Relaxed surfaces of Ho2O2Te (I4/mmm)

Miller indices refer to the conventional cell with roughly a = 3.9 Å, c = 12.4 Å. A slab's termination, or an adsorbate's site, needn't be the most stable one. Unless it was free, the lattice is the bulk crystal's, which may come from another functional.

A (001) slab (12 Ho, 12 O and 6 Te atoms), relaxed in r2SCAN:
30
Lattice="5.5036 0 0 0 5.5036 0 0 0 33.9009" pbc="T T F"
Te 0 0 7.852
Ho 2.752 0 9.699
Ho 0 2.752 9.699
O 1.406 1.406 10.767
O 4.097 1.406 10.767
O 1.406 4.097 10.767
O 4.097 4.097 10.767
Ho 0 0 11.774
Ho 2.752 2.752 11.899
Te 2.752 0 13.859
Te 0 2.752 13.857
Ho 0 0 15.871
Ho 2.752 2.752 15.882
O 1.375 1.376 16.95
O 4.129 1.376 16.95
O 1.375 4.128 16.95
O 4.129 4.128 16.95
Ho 2.752 0 18.019
Ho 0 2.752 18.03
Te 0 0 20.044
Te 2.752 2.752 20.042
Ho 2.752 0 22.002
Ho 0 2.752 22.127
O 1.406 1.346 23.134
O 4.097 1.346 23.134
O 1.406 4.158 23.134
O 4.097 4.158 23.134
Ho 0 0 24.202
Ho 2.752 2.752 24.202
Te 0 2.752 26.049

A (001) slab (6 Ho, 6 O and 3 Te atoms), relaxed in r2SCAN with the first 5 atoms held:
15
Lattice="3.8917 0 0 0 3.8917 0 0 0 31.8817" pbc="T T F"
Te 1.946 1.946 13.857
Ho 0 0 15.876
O 1.946 0 16.95
O 0 1.946 16.95
Ho 1.946 1.946 18.025
Te 0 0 7.561
Ho 1.946 1.946 9.63
O 1.946 0 10.744
O 0 1.946 10.744
Ho 0 0 11.776
Te 0 0 20.111
Ho 1.946 1.946 22.018
O 1.946 0 23.166
O 0 1.946 23.166
Ho 0 0 24.147

A (103) slab (12 Ho, 12 O and 6 Te atoms), relaxed in r2SCAN:
30
Lattice="3.8917 0 0 -1.9458 8.5062 0 0 0 30.9083" pbc="T T F"
O 1.947 2.145 7.7
Te 1.947 5.903 8.322
Ho 0.001 2.912 8.403
Ho 1.946 0.052 8.474
O 0.001 0.867 9.133
O 0.001 8.115 10.588
Ho 0 5.959 11.131
Te 1.946 3.17 11.162
Ho 0.001 0.36 11.319
O 1.946 6.743 11.92
O 0 5.397 13.312
Ho 0 3.297 14.008
Ho 1.946 6.179 14.047
Te 1.946 0.503 14.057
O 1.946 4.069 14.74
O 0 2.755 16.168
Ho 0 0.644 16.861
Ho 1.946 3.526 16.9
Te 0 6.32 16.852
O 1.946 1.426 17.596
O 0 0.08 18.988
Ho 1.945 6.464 19.59
Te -0.001 3.653 19.746
Ho 1.946 0.865 19.777
O -0.001 7.215 20.32
O 1.945 5.957 21.775
Ho 0 6.771 22.435
Ho 1.945 3.912 22.505
Te -0.001 0.921 22.586
O -0.001 4.679 23.209

A (105) slab (24 Ho, 24 O and 12 Te atoms), relaxed in r2SCAN:
60
Lattice="7.7833 0 0 -1.9458 11.5298 0 0 0 27.8698" pbc="T T F"
Te 0.008 0.543 7.45
O 1.92 5.005 8.177
O 5.875 4.988 8.235
Ho 1.809 2.833 8.467
Ho 5.972 2.828 8.48
Ho 3.885 5.499 9.046
O 3.889 3.236 9.116
Ho 0.024 5.661 9.083
O 0.004 3.478 9.443
Te 1.894 8.548 9.452
Te 5.783 8.081 9.888
O 5.829 1.62 10.295
O 1.939 1.653 10.294
Ho -0.045 10.896 10.379
Ho 3.915 10.872 10.395
Ho 3.887 2.203 11.172
O 1.936 11.528 11.237
Ho -0.014 2.174 11.266
O 5.827 11.507 11.323
Te 1.984 5.202 11.654
Te 5.796 4.734 11.984
O -0.017 9.924 12.347
O 3.892 9.901 12.369
Ho -0.009 7.705 12.474
Ho 3.898 7.681 12.501
Ho 1.934 10.467 13.224
Ho 5.833 10.455 13.28
O 1.941 8.278 13.398
O 5.838 8.266 13.451
Te 1.952 1.897 13.813
Te 5.832 1.46 14.057
O 0 6.62 14.419
O 3.896 6.607 14.472
Ho 0.004 4.431 14.59
Ho 3.903 4.419 14.646
Ho 1.94 7.205 15.369
Ho 5.846 7.181 15.396
O 1.946 4.985 15.501
O 5.855 4.962 15.523
Te 0.041 10.152 15.886
Te 3.854 9.684 16.216
O 0.011 3.379 16.547
Ho 0.014 1.182 16.604
O 3.902 3.358 16.633
Ho 3.897 1.154 16.698
Ho 1.922 4.014 17.475
Ho 5.883 3.99 17.49
O 1.954 1.736 17.575
O 5.845 1.703 17.576
Te 0.054 6.805 17.982
Te 3.944 6.338 18.417
O 5.833 11.408 18.427
O 3.895 0.12 18.753
Ho 5.814 9.224 18.787
Ho 1.953 9.387 18.824
Ho 1.811 0.528 19.39
Ho 5.974 0.523 19.403
O -0.037 9.898 19.635
O 3.918 9.881 19.692
Te -0.008 2.813 20.419
